Relaxed structures from a DFT study of a C dangling bond (backed by three Si) near the interface of SiO2 on the polar faces of 4H-SiC (model 2)

They can include metastable forms and reference structures, such as a clean host or a free molecule. Learned potentials proposed many of the starting structures, and made any amorphous part.

A periodic cell (C182H15O124Si238, net moment 1 μB), relaxed in HSE06:
559
Lattice="10.6704 11.089 0 -11.524 11.089 0 -0.5752 0.4311 25.8088" pbc="T T T"
C -2.28 4.262 0.744
C 2.788 5.802 0.734
C -4.026 10.175 0.675
C 7.074 10.179 0.673
C -6.979 10.984 0.692
C 4.118 10.99 0.687
C -9.938 11.713 0.691
C 1.158 11.714 0.693
C -1.845 12.409 0.671
C 9.254 12.41 0.67
C -7.838 13.961 0.716
C 3.259 13.964 0.716
C -2.708 15.35 0.745
C -5.705 16.158 0.707
C 5.392 16.163 0.708
C 2.364 16.895 0.733
C 0.699 3.564 0.819
C -0.187 6.51 0.787
C -3.141 7.255 0.784
C -6.137 7.998 0.769
C 1.952 8.741 0.784
C -1.002 9.477 0.788
C -4.84 13.153 0.781
C 6.256 13.156 0.782
C 0.273 14.655 0.82
C -0.613 17.599 0.786
C -3.564 18.342 0.779
C 1.532 19.829 0.787
C -1.424 20.565 0.788
C 4.955 7.998 0.927
Si -7.418 9.232 1.323
Si 3.663 9.246 1.317
Si -2.295 10.699 1.307
Si 8.807 10.701 1.305
Si -8.259 12.226 1.348
Si 2.838 12.231 1.348
Si -6.123 14.402 1.331
Si 4.973 14.407 1.332
Si 0.281 1.827 1.355
Si 2.399 4.074 1.391
Si -0.593 4.782 1.414
Si -3.552 5.526 1.354
Si 4.504 6.271 1.357
Si 1.524 7.027 1.394
Si -1.446 7.758 1.388
Si -4.436 8.464 1.378
Si 6.678 8.47 1.372
Si -10.39 9.993 1.352
Si 0.701 9.994 1.352
Si -5.273 11.44 1.36
Si 5.825 11.443 1.359
Si -0.147 12.917 1.356
Si -3.131 13.633 1.356
Si 7.967 13.633 1.356
Si 1.973 15.168 1.391
Si -1.02 15.872 1.414
Si -3.98 16.615 1.355
Si 4.083 17.38 1.356
Si 1.098 18.116 1.393
Si -1.87 18.847 1.387
C 0.271 1.832 3.247
C -3.571 5.526 3.248
C -7.415 9.25 3.229
C 3.675 9.257 3.233
C 0.694 9.991 3.246
C -2.311 10.708 3.216
C 8.789 10.709 3.214
C -5.279 11.44 3.247
C 5.819 11.442 3.246
C -8.26 12.203 3.24
C 2.836 12.206 3.24
C -0.157 12.922 3.248
C -3.136 13.654 3.247
C 7.962 13.655 3.247
C -6.127 14.416 3.23
C 4.969 14.419 3.23
C -3.998 16.615 3.249
C 4.1 17.364 3.248
C 0.27 21.079 3.246
C 2.403 4.061 3.271
C -0.589 4.793 3.288
C 4.525 6.265 3.257
C 1.543 7.02 3.274
C -1.44 7.755 3.272
C -4.428 8.487 3.263
C 6.677 8.489 3.267
C 1.976 15.154 3.271
C -1.015 15.883 3.287
C 1.117 18.11 3.273
C -1.865 18.843 3.271
Si 0.695 3.558 3.891
Si -2.297 4.291 3.884
Si 2.823 5.784 3.891
Si -0.161 6.525 3.895
Si -3.146 7.255 3.879
Si -6.142 8.005 3.865
Si 4.955 8.005 3.853
Si 1.97 8.757 3.87
Si -1.015 9.488 3.863
Si -4.002 10.212 3.871
Si 7.098 10.216 3.871
Si -6.988 10.963 3.868
Si 4.109 10.968 3.869
Si -9.97 11.702 3.878
Si 1.127 11.703 3.878
Si -1.865 12.424 3.867
Si 9.234 12.425 3.866
Si -4.85 13.173 3.862
Si 6.247 13.177 3.861
Si -7.832 13.923 3.878
Si 3.264 13.927 3.878
Si 0.269 14.648 3.891
Si -2.723 15.379 3.884
Si -5.708 16.13 3.873
Si 5.388 16.135 3.87
Si 2.399 16.877 3.889
Si -0.586 17.614 3.895
Si -3.57 18.343 3.88
Si 1.547 19.845 3.869
Si -1.439 20.576 3.862
C -6.144 8 5.748
C 4.953 8 5.742
C -1.009 9.487 5.749
C -4.857 13.181 5.749
C 6.24 13.182 5.748
C -1.435 20.576 5.748
C 0.697 3.562 5.777
C -2.296 4.293 5.765
C 2.824 5.779 5.769
C -0.153 6.521 5.772
C -3.144 7.252 5.759
C 1.972 8.75 5.755
C -3.999 10.223 5.751
C 7.099 10.224 5.751
C -6.992 10.966 5.753
C 4.106 10.967 5.754
C -9.972 11.704 5.766
C 1.125 11.704 5.766
C -1.859 12.434 5.752
C 9.238 12.434 5.751
C -7.838 13.918 5.767
C 3.26 13.919 5.768
C 0.27 14.651 5.776
C -2.722 15.382 5.765
C -5.71 16.127 5.757
C 5.386 16.129 5.756
C 2.399 16.869 5.767
C -0.58 17.61 5.771
C -3.57 18.341 5.759
C 1.545 19.839 5.754
Si 1.98 2.335 6.406
Si -1.011 3.067 6.401
Si 4.109 4.555 6.403
Si 1.123 5.289 6.41
Si -1.857 6.016 6.384
Si -4.859 6.764 6.374
Si 6.238 6.764 6.372
Si 3.242 7.507 6.375
Si 0.266 8.251 6.391
Si -2.714 8.987 6.368
Si 8.384 8.987 6.367
Si -5.713 9.728 6.368
Si 5.384 9.727 6.365
Si -8.696 10.47 6.394
Si 2.401 10.47 6.394
Si -0.584 11.206 6.394
Si 10.513 11.206 6.394
Si -3.57 11.957 6.372
Si 7.527 11.958 6.372
Si -6.557 12.687 6.395
Si 4.54 12.688 6.395
Si 1.553 13.424 6.406
Si -1.437 14.156 6.401
Si -4.43 14.902 6.399
Si 6.666 14.903 6.397
Si 3.682 15.644 6.403
Si 0.697 16.378 6.409
Si -2.283 17.105 6.385
Si 2.814 18.596 6.378
Si -0.16 19.34 6.39
C -2.713 8.986 8.246
C -5.714 9.724 8.249
C 5.383 9.724 8.247
C -3.14 20.075 8.246
C -1.008 3.071 8.297
C -4.004 3.819 8.296
C 1.125 5.287 8.306
C -1.843 6.007 8.262
C -4.857 6.761 8.257
C 3.228 7.501 8.253
C 0.266 8.248 8.285
C -8.698 10.47 8.289
C 2.399 10.469 8.288
C -11.685 11.206 8.29
C -0.587 11.206 8.29
C -3.567 11.972 8.252
C 7.53 11.973 8.252
C -6.556 12.688 8.293
C 4.541 12.688 8.293
C -9.545 13.425 8.302
C 1.552 13.425 8.301
C -1.435 14.159 8.297
C -4.43 14.907 8.297
C -7.418 15.645 8.3
C 3.679 15.645 8.3
C 0.699 16.376 8.306
C -2.27 17.096 8.262
C -5.284 17.85 8.255
C 2.801 18.59 8.255
C -0.161 19.337 8.284
Si -3.123 7.24 8.831
Si -6.166 7.985 8.838
Si 4.931 7.985 8.837
Si -3.994 10.245 8.822
Si 7.103 10.245 8.821
Si -3.55 18.329 8.83
Si -1.439 1.351 8.918
Si 0.697 3.565 8.932
Si -2.292 4.299 8.921
Si -5.287 5.049 8.924
Si 2.827 5.789 8.932
Si -0.153 6.522 8.922
Si -9.126 8.741 8.907
Si 1.972 8.741 8.906
Si -1.016 9.476 8.903
Si -6.983 10.956 8.899
Si 4.114 10.955 8.898
Si -9.981 11.701 8.921
Si 1.117 11.7 8.921
Si -1.866 12.44 8.918
Si -4.847 13.184 8.92
Si 6.25 13.184 8.92
Si -7.837 13.92 8.926
Si 3.26 13.92 8.926
Si 0.27 14.654 8.932
Si -2.718 15.388 8.921
Si -5.714 16.139 8.923
Si 2.4 16.878 8.933
Si -0.579 17.611 8.922
Si -1.443 20.565 8.903
C -3.115 7.231 10.674
C -6.177 7.973 10.687
C 4.92 7.973 10.686
C -3.989 10.252 10.664
C 7.108 10.252 10.662
C -3.542 18.32 10.673
C -1.441 1.348 10.816
C 0.695 3.571 10.825
C -2.297 4.303 10.818
C -5.291 5.046 10.827
C 2.825 5.795 10.839
C -0.152 6.529 10.822
C -9.117 8.746 10.795
C 1.98 8.746 10.794
C -1.016 9.472 10.794
C -6.977 10.952 10.785
C 4.12 10.952 10.784
C -9.985 11.703 10.812
C 1.112 11.703 10.812
C -1.868 12.437 10.817
C -4.842 13.18 10.821
C 6.255 13.18 10.82
C -7.837 13.921 10.816
C 3.26 13.921 10.816
C 0.268 14.659 10.825
C -2.724 15.392 10.818
C -5.718 16.135 10.826
C 2.398 16.884 10.84
C -0.578 17.617 10.822
C -1.443 20.561 10.794
Si -4.429 8.488 11.096
Si 6.668 8.488 11.095
Si -0.593 4.804 11.449
Si -3.578 5.562 11.413
Si -1.462 7.745 11.418
Si -7.392 9.215 11.401
Si 3.705 9.215 11.4
Si -10.4 9.967 11.428
Si 0.698 9.967 11.428
Si -2.314 10.697 11.399
Si 8.783 10.697 11.397
Si -5.254 11.433 11.398
Si 5.843 11.433 11.397
Si -8.265 12.185 11.416
Si 2.833 12.185 11.415
Si -1.02 15.893 11.449
Si -4.005 16.651 11.412
Si -1.889 18.834 11.417
Si 0.258 1.853 11.465
Si -2.709 2.578 11.478
Si 2.403 4.066 11.465
Si -6.564 6.29 11.468
Si 4.534 6.29 11.467
Si 1.553 7.044 11.474
Si -0.169 12.941 11.465
Si -3.136 13.667 11.479
Si -6.128 14.4 11.467
Si 4.969 14.4 11.467
Si 1.976 15.154 11.465
Si 1.127 18.133 11.474
C -4.433 8.477 12.818
C 6.664 8.477 12.817
C -0.606 4.82 13.337
C -3.595 5.598 13.307
C -1.496 7.745 13.348
C -7.343 9.208 13.303
C 3.754 9.207 13.302
C -10.397 9.965 13.322
C 0.7 9.965 13.322
C -2.336 10.661 13.293
C 8.761 10.662 13.292
C -5.225 11.401 13.303
C 5.872 11.401 13.303
C -8.255 12.17 13.295
C 2.842 12.17 13.295
C -1.033 15.908 13.337
C -4.022 16.686 13.307
C -1.923 18.834 13.347
C 0.242 1.864 13.386
C -2.697 2.582 13.417
C 2.408 4.069 13.364
C -6.554 6.302 13.449
C 4.543 6.302 13.449
C 1.551 7.085 13.393
C -0.185 12.952 13.386
C -3.124 13.67 13.417
C -6.121 14.376 13.389
C 4.976 14.377 13.389
C 1.981 15.158 13.364
C 1.124 18.174 13.393
Si -3.324 7.429 13.834
Si -4.055 9.971 13.816
Si 7.042 9.971 13.815
Si -6.935 10.942 13.835
Si 4.163 10.942 13.835
Si -3.751 18.518 13.833
Si -5.895 8.067 13.856
Si 5.202 8.066 13.855
Si -1.027 9.457 13.87
Si -9.981 11.702 13.907
Si 1.117 11.702 13.907
Si -7.853 13.881 13.949
Si 3.244 13.881 13.948
Si -1.454 20.547 13.869
Si 0.676 3.61 13.989
Si -2.323 4.372 13.958
Si -5.26 5.042 13.952
Si 2.796 5.813 14.028
Si -0.183 6.549 13.951
Si -9.048 8.83 14.006
Si 2.05 8.83 14.006
Si -1.877 12.35 13.997
Si 9.219 12.35 13.996
Si -4.823 13.11 13.978
Si 6.274 13.11 13.978
Si 0.25 14.699 13.988
Si -2.75 15.461 13.958
Si -5.687 16.13 13.952
Si 2.369 16.902 14.028
Si -0.61 17.638 13.951
C -4.418 8.503 15.128
C 6.679 8.503 15.127
H -10.008 11.698 15.374
H 1.089 11.698 15.373
O -1.123 9.438 15.502
O -6.835 10.878 15.463
O 4.262 10.877 15.463
O -1.551 20.527 15.501
O 0.682 3.879 15.63
O -2.486 4.534 15.596
O -5.085 5.05 15.586
O -0.058 6.421 15.587
O -8.857 9.217 15.641
O 2.24 9.217 15.64
O -1.803 12 15.625
O 9.293 12 15.624
O -4.755 12.969 15.606
O 6.341 12.97 15.606
O -7.934 13.749 15.573
O 3.162 13.749 15.572
O 0.255 14.968 15.63
O -2.913 15.623 15.596
O -5.513 16.138 15.585
O -0.485 17.509 15.586
O 2.495 5.76 15.668
O 2.068 16.849 15.668
H -4.402 8.515 16.212
H 6.695 8.515 16.211
Si 1.003 5.37 16.251
Si 0.575 16.459 16.25
Si -3.782 4.832 16.53
Si -7.909 10.253 16.495
Si 3.188 10.253 16.495
Si -1.503 10.636 16.492
Si 9.593 10.636 16.49
Si -4.209 15.92 16.53
Si -7.949 13.104 17.044
Si 3.147 13.104 17.043
O -8.591 11.595 17.14
O 2.506 11.595 17.139
Si -4.931 13.209 17.192
Si 6.165 13.209 17.192
O -2.769 10.225 17.438
O 8.328 10.225 17.437
O -3.572 6.078 17.512
O -0.253 10.812 17.491
O -4.489 14.71 17.535
O 6.608 14.71 17.535
O -4 17.167 17.511
O -0.681 21.903 17.49
O -7.049 9.525 17.641
O 4.047 9.524 17.642
O -6.454 12.979 17.617
O 4.642 12.981 17.616
O 0.831 5.481 17.848
O 0.403 16.569 17.847
O -8.74 14.149 17.993
O 2.356 14.149 17.993
O -4.009 12.327 18.143
O 7.086 12.326 18.142
O -5.292 7.718 18.474
O 5.804 7.718 18.473
Si -3.171 11.114 18.742
Si 7.925 11.115 18.741
Si -6.592 8.582 18.848
Si 4.503 8.581 18.849
O 0.756 1.816 18.889
Si -4.183 6.631 18.894
O 0.329 12.904 18.889
Si -4.612 17.72 18.893
Si -11.359 11.452 18.964
Si -0.26 11.45 18.966
O -7.799 7.56 19.086
O 3.297 7.56 19.09
Si -9.579 13.856 19.342
Si 1.517 13.855 19.342
Si 0.563 5.405 19.446
Si 0.134 16.494 19.445
O -1.797 11.556 19.462
O 9.3 11.559 19.46
O -2.98 7.427 19.589
O -3.409 18.516 19.588
O -4.75 5.491 19.924
O -0.966 5.753 19.874
O -0.499 8.338 19.941
O -4.038 10.412 19.895
O 7.059 10.412 19.894
O -5.178 16.579 19.923
O -1.395 16.842 19.874
O -0.929 19.427 19.938
O 1.12 3.995 19.959
O -10.444 10.63 20.015
O 0.656 10.629 20.018
O 0.693 15.084 19.959
O -6.327 9.362 20.244
O 4.77 9.362 20.245
O 3.794 5.26 20.314
O 1.425 6.44 20.33
Si -1.582 7.194 20.32
O 3.368 16.349 20.312
O 0.998 17.53 20.327
Si -2.011 18.282 20.319
Si 3.001 6.659 20.38
O -6.203 11.911 20.39
O 4.894 11.912 20.39
O -8.587 13.205 20.427
O 2.511 13.206 20.426
Si 2.574 17.748 20.375
Si -5.392 10.574 20.756
Si 5.705 10.575 20.756
Si 0.185 9.416 20.947
Si -6.29 15.938 20.922
Si 4.807 15.939 20.922
Si -0.247 20.507 20.942
Si -7.166 12.957 21.139
Si 3.931 12.959 21.138
O -6.3 14.332 21.107
O 4.797 14.334 21.11
O -7.614 7.406 21.717
O 3.484 7.404 21.724
O 1.386 8.854 21.845
O 0.955 19.945 21.84
O -1.914 7.421 21.897
O -2.344 18.51 21.895
O -0.976 9.874 21.984
O -1.406 20.963 21.982
O -5.057 10.612 22.345
O 6.042 10.614 22.345
O -5.718 5.439 22.431
O -6.142 16.526 22.43
O -7.535 12.304 22.579
O 3.561 12.31 22.58
Si -8.407 8.425 22.666
Si 2.697 8.427 22.674
Si -1.76 8.746 22.821
Si -2.189 19.836 22.821
O -7.57 9.732 23.098
O 3.53 9.739 23.093
O -3.107 9.372 23.409
O 7.99 9.372 23.412
Si -4.095 10.629 23.645
Si 6.999 10.628 23.646
Si -8.007 11.19 23.641
Si 3.092 11.193 23.64
O -3.365 12.068 23.782
O 7.73 12.067 23.785
O -9.619 11.075 23.881
O 1.48 11.076 23.884
Si -6.023 15.803 23.863
Si 5.074 15.805 23.863
O -4.084 4.203 23.98
O -4.511 15.29 23.98
O 2.011 18.725 24.05
O -0.418 1.161 24.102
O 2.702 4.946 24.084
O 2.442 7.643 24.06
O -0.883 8.298 24.105
O -0.844 12.248 24.104
O -6.946 14.473 24.06
O 4.152 14.475 24.061
O 2.273 16.033 24.083
O -1.31 19.386 24.102
O -1.75 3.368 24.219
O -2.135 6.005 24.232
O -9.627 13.592 24.151
O 1.469 13.593 24.151
O -2.177 14.457 24.22
O -2.561 17.092 24.232
O 0.451 6.03 24.255
O 0.021 17.116 24.255
Si -1.815 1.799 24.612
Si -10.432 12.26 24.642
Si 0.666 12.26 24.643
Si -2.242 12.887 24.613
Si -2.712 4.579 24.712
Si 1.992 6.238 24.706
Si -8.454 14.568 24.678
Si 2.644 14.568 24.679
Si -3.139 15.667 24.712
Si 1.562 17.323 24.707
Si -0.844 6.828 24.768
Si -1.272 17.916 24.767
O -5.875 5.771 25.078
O -4.841 10.377 25.061
O 6.251 10.378 25.061
O -7.381 11.623 25.073
O 3.715 11.639 25.07
O -6.302 16.857 25.079
H 0.12 4.019 25.534
H -3.734 7.71 25.497
H -6.679 8.417 25.484
H 1.34 9.158 25.5
H -1.549 9.858 25.507
H -5.421 13.535 25.498
H 5.675 13.539 25.498
H -0.306 15.109 25.534
H -4.158 18.795 25.493
H 0.925 20.246 25.503
H -1.97 20.946 25.507
